Relaxed structures from a DFT study of the etch step (*Ge)SiCl3 + Cl(g) → *Ge• + SiCl4(g) (Cl• breaking the last Si-Ge back bond, from the Si side; once the site has reacted with 2 Cl2; Ge in place of three of the site's Si neighbours) on Si(100)-(2×1), with one Cl on each dimer atom

They can include metastable forms and reference structures, such as a clean host or a free molecule. Learned potentials proposed many of the starting structures, and made any amorphous part.

A slab (Cl13Ge3H16Si53, net moment 1 μB), relaxed in r2SCAN+rVV10 with the first 32 atoms held:
85
Lattice="10.8715 0 0 0 10.8715 0 0 0 27.5" pbc="T T F"
H 0.805 0.805 6.004
H 6.24 0.804 6
H 1.913 1.913 6.004
H 7.35 1.914 6
H 3.523 3.523 6.004
H 8.958 3.522 6
H 4.63 4.63 6.004
H 10.068 4.632 6
H 0.804 6.24 6
H 6.241 6.241 6.004
H 1.914 7.35 6
H 7.348 7.348 6.004
H 3.522 8.958 6
H 8.959 8.959 6.004
H 4.632 10.068 6
H 10.066 10.066 6.004
Si 0 0 6.927
Si 5.436 0 6.927
Si 2.718 2.718 6.927
Si 8.154 2.718 6.927
Si 0 5.436 6.927
Si 5.436 5.436 6.927
Si 2.718 8.154 6.927
Si 8.154 8.154 6.927
Si 4.077 1.359 8.286
Si 9.513 1.359 8.286
Si 1.359 4.077 8.286
Si 6.795 4.077 8.286
Si 4.077 6.795 8.286
Si 9.513 6.795 8.286
Si 1.359 9.513 8.286
Si 6.795 9.513 8.286
Si 8.144 0.023 9.639
Si 5.459 2.709 9.65
Si 10.86 2.724 9.63
Si 8.106 5.447 9.627
Si 2.711 5.458 9.649
Si 0.052 8.126 9.642
Si 5.408 8.155 9.638
Si 2.744 10.847 9.669
Si 9.559 9.529 10.899
Si 1.393 1.402 10.967
Si 9.427 4.048 10.952
Si 4.129 4.133 10.955
Si 6.746 6.805 10.99
Si 6.781 1.347 11.065
Si 1.405 6.8 11.092
Si 4.053 9.428 11.083
Si 8.17 8.2 12.201
Si 2.809 2.783 12.284
Si 10.74 5.447 12.25
Si 0.055 10.862 12.257
Si 8.153 2.71 12.446
Si 5.397 5.464 12.412
Si 5.446 10.783 12.402
Si 2.769 8.09 12.612
Si 3.996 1.27 13.633
Ge 1.133 3.955 13.576
Si 9.459 6.863 13.607
Si 9.567 1.267 13.677
Si 6.825 4.191 13.748
Si 6.938 9.495 13.704
Si 1.319 9.548 13.771
Ge 4.212 6.756 14.139
Si 0.437 2.138 14.936
Ge 5.342 2.723 14.926
Si 10.363 8.607 14.886
Si 8.746 10.365 14.928
Si 2.195 0.507 14.959
Si 7.801 5.953 14.97
Cl 1.239 5.661 15.072
Si 6.213 7.763 15.056
Cl 3.481 3.558 15.849
Si 3.471 6.043 16.49
Cl 6.266 1.866 16.645
Cl 3.087 8.101 16.726
Cl 0.053 2.754 16.84
Cl 8.564 5.321 16.763
Cl 10.661 8.101 16.848
Cl 2.716 0.314 16.928
Cl 6.255 8.679 16.899
Cl 8.76 10.859 16.922
Cl 5.334 5.651 17.322
Cl 2.259 5.384 18.03
Cl 3.364 8.738 19.345

A slab (Cl13Ge3H16Si53, net moment 1 μB), relaxed in r2SCAN+rVV10 with the first 32 atoms held:
85
Lattice="10.8715 0 0 0 10.8715 0 0 0 27.5" pbc="T T F"
H 0.805 0.805 6.004
H 6.24 0.804 6
H 1.913 1.913 6.004
H 7.35 1.914 6
H 3.523 3.523 6.004
H 8.958 3.522 6
H 4.63 4.63 6.004
H 10.068 4.632 6
H 0.804 6.24 6
H 6.241 6.241 6.004
H 1.914 7.35 6
H 7.348 7.348 6.004
H 3.522 8.958 6
H 8.959 8.959 6.004
H 4.632 10.068 6
H 10.066 10.066 6.004
Si 0 0 6.927
Si 5.436 0 6.927
Si 2.718 2.718 6.927
Si 8.154 2.718 6.927
Si 0 5.436 6.927
Si 5.436 5.436 6.927
Si 2.718 8.154 6.927
Si 8.154 8.154 6.927
Si 4.077 1.359 8.286
Si 9.513 1.359 8.286
Si 1.359 4.077 8.286
Si 6.795 4.077 8.286
Si 4.077 6.795 8.286
Si 9.513 6.795 8.286
Si 1.359 9.513 8.286
Si 6.795 9.513 8.286
Si 8.144 0.022 9.642
Si 5.46 2.707 9.648
Si 10.861 2.723 9.631
Si 8.109 5.447 9.625
Si 2.71 5.458 9.649
Si 0.049 8.127 9.643
Si 5.407 8.156 9.638
Si 2.744 10.849 9.668
Si 9.56 9.532 10.908
Si 1.395 1.401 10.969
Si 9.427 4.047 10.952
Si 4.128 4.128 10.951
Si 6.747 6.804 10.984
Si 6.782 1.347 11.067
Si 1.402 6.803 11.091
Si 4.052 9.431 11.08
Si 8.166 8.196 12.204
Si 2.813 2.78 12.287
Si 10.741 5.445 12.251
Si 0.063 10.861 12.266
Si 8.154 2.71 12.448
Si 5.403 5.457 12.399
Si 5.44 10.787 12.404
Si 2.765 8.097 12.606
Si 3.995 1.272 13.645
Ge 1.141 3.957 13.577
Si 9.459 6.861 13.609
Si 9.575 1.274 13.679
Si 6.82 4.184 13.747
Si 6.939 9.506 13.705
Si 1.326 9.55 13.79
Ge 4.2 6.74 14.102
Si 0.442 2.148 14.944
Ge 5.333 2.73 14.94
Si 10.36 8.606 14.888
Si 8.753 10.372 14.928
Si 2.197 0.515 14.979
Si 7.8 5.943 14.968
Si 6.199 7.74 15.022
Cl 1.247 5.671 15.063
Cl 3.497 3.573 15.874
Si 3.462 6.163 16.467
Cl 6.281 1.868 16.642
Cl 3.051 8.186 16.636
Cl 0.057 2.779 16.843
Cl 8.543 5.312 16.768
Cl 6.272 8.775 16.828
Cl 8.783 0.003 16.921
Cl 10.629 8.084 16.85
Cl 2.723 0.359 16.953
Cl 5.327 5.756 17.296
Cl 2.272 5.474 18.015
Cl 5.13 8.886 19.363

A slab (Cl9Ge3H16Si52), relaxed in r2SCAN+rVV10 with the first 32 atoms held:
80
Lattice="10.8715 0 0 0 10.8715 0 0 0 27.5" pbc="T T F"
H 0.805 0.805 6.004
H 6.24 0.804 6
H 1.913 1.913 6.004
H 7.35 1.914 6
H 3.523 3.523 6.004
H 8.958 3.522 6
H 4.63 4.63 6.004
H 10.068 4.632 6
H 0.804 6.24 6
H 6.241 6.241 6.004
H 1.914 7.35 6
H 7.348 7.348 6.004
H 3.522 8.958 6
H 8.959 8.959 6.004
H 4.632 10.068 6
H 10.066 10.066 6.004
Si 0 0 6.927
Si 5.436 0 6.927
Si 2.718 2.718 6.927
Si 8.154 2.718 6.927
Si 0 5.436 6.927
Si 5.436 5.436 6.927
Si 2.718 8.154 6.927
Si 8.154 8.154 6.927
Si 4.077 1.359 8.286
Si 9.513 1.359 8.286
Si 1.359 4.077 8.286
Si 6.795 4.077 8.286
Si 4.077 6.795 8.286
Si 9.513 6.795 8.286
Si 1.359 9.513 8.286
Si 6.795 9.513 8.286
Si 10.858 2.731 9.632
Si 8.155 5.419 9.633
Si 2.698 5.455 9.64
Si 0.013 8.141 9.647
Si 5.422 8.167 9.632
Si 2.735 10.87 9.634
Si 8.134 0.019 9.654
Si 5.467 2.687 9.651
Si 1.362 1.374 10.941
Si 4.082 4.072 10.921
Si 6.778 6.791 10.941
Si 9.479 4.041 11.027
Si 4.111 9.543 11.03
Si 9.509 9.515 10.952
Si 6.8 1.352 11.107
Si 1.358 6.795 11.064
Si 10.87 0.022 12.264
Si 2.748 2.718 12.255
Si 5.435 5.407 12.256
Si 8.129 8.155 12.264
Si 10.79 5.429 12.374
Si 2.725 8.23 12.378
Si 8.181 2.694 12.504
Si 5.459 10.843 12.505
Si 3.972 1.368 13.719
Ge 1.241 3.92 13.651
Si 6.786 4.181 13.718
Si 9.44 6.828 13.683
Ge 4.237 6.911 13.657
Si 1.326 9.584 13.683
Si 9.585 1.254 13.805
Si 6.9 9.441 13.807
Cl 2.503 5.623 14.752
Si 10.489 8.536 14.86
Si 2.213 0.462 14.975
Si 0.496 2.139 15.041
Ge 5.34 2.815 15.033
Si 7.691 5.94 14.975
Si 6.017 7.658 15.044
Si 8.798 10.229 15.004
Cl 6.659 1.491 16.125
Cl 4.358 3.805 16.68
Cl 0.253 7.901 16.715
Cl 8.214 5.355 16.874
Cl 2.797 10.815 16.876
Cl 0.047 2.716 16.956
Cl 5.443 8.109 16.959
Cl 8.686 10.343 17.066

A slab (Cl9Ge3H16Si52, net moment 1 μB), relaxed in r2SCAN+rVV10 with the first 32 atoms held:
80
Lattice="10.8715 0 0 0 10.8715 0 0 0 27.5" pbc="T T F"
H 0.805 0.805 6.004
H 6.24 0.804 6
H 1.913 1.913 6.004
H 7.35 1.914 6
H 3.523 3.523 6.004
H 8.958 3.522 6
H 4.63 4.63 6.004
H 10.068 4.632 6
H 0.804 6.24 6
H 6.241 6.241 6.004
H 1.914 7.35 6
H 7.348 7.348 6.004
H 3.522 8.958 6
H 8.959 8.959 6.004
H 4.632 10.068 6
H 10.066 10.066 6.004
Si 0 0 6.927
Si 5.436 0 6.927
Si 2.718 2.718 6.927
Si 8.154 2.718 6.927
Si 0 5.436 6.927
Si 5.436 5.436 6.927
Si 2.718 8.154 6.927
Si 8.154 8.154 6.927
Si 4.077 1.359 8.286
Si 9.513 1.359 8.286
Si 1.359 4.077 8.286
Si 6.795 4.077 8.286
Si 4.077 6.795 8.286
Si 9.513 6.795 8.286
Si 1.359 9.513 8.286
Si 6.795 9.513 8.286
Si 5.465 2.685 9.648
Si 10.864 2.728 9.632
Si 8.152 5.423 9.624
Si 2.698 5.455 9.641
Si 0.017 8.136 9.646
Si 5.418 8.171 9.639
Si 2.734 0.004 9.659
Si 8.134 0.017 9.652
Si 4.098 4.086 10.916
Si 6.793 6.8 10.936
Si 9.516 9.516 10.944
Si 1.371 1.402 10.979
Si 9.467 4.035 11.001
Si 6.789 1.339 11.099
Si 1.355 6.788 11.066
Si 4.088 9.516 11.059
Si 0.008 0.007 12.273
Si 2.77 2.783 12.305
Si 5.446 5.419 12.253
Si 8.138 8.165 12.273
Si 10.765 5.425 12.351
Si 2.734 8.162 12.432
Si 8.186 2.678 12.476
Si 5.444 10.834 12.506
Si 3.975 1.374 13.727
Ge 1.199 3.971 13.701
Si 6.817 4.173 13.678
Ge 4.181 6.775 13.725
Si 9.446 6.828 13.692
Si 1.329 9.558 13.696
Si 9.549 1.219 13.793
Si 6.877 9.432 13.814
Si 10.467 8.552 14.889
Si 2.206 0.458 14.975
Si 0.452 2.115 15.02
Ge 5.359 2.843 15.002
Si 7.688 5.931 14.966
Si 5.978 7.627 15.015
Si 8.753 10.227 15.014
Cl 1.788 5.518 15.167
Cl 6.612 1.569 16.213
Cl 4.356 4.029 16.495
Cl 0.186 8.029 16.79
Cl 0.023 2.671 16.943
Cl 8.217 5.349 16.864
Cl 5.465 8.091 16.95
Cl 2.789 10.855 16.886
Cl 8.625 10.377 17.07
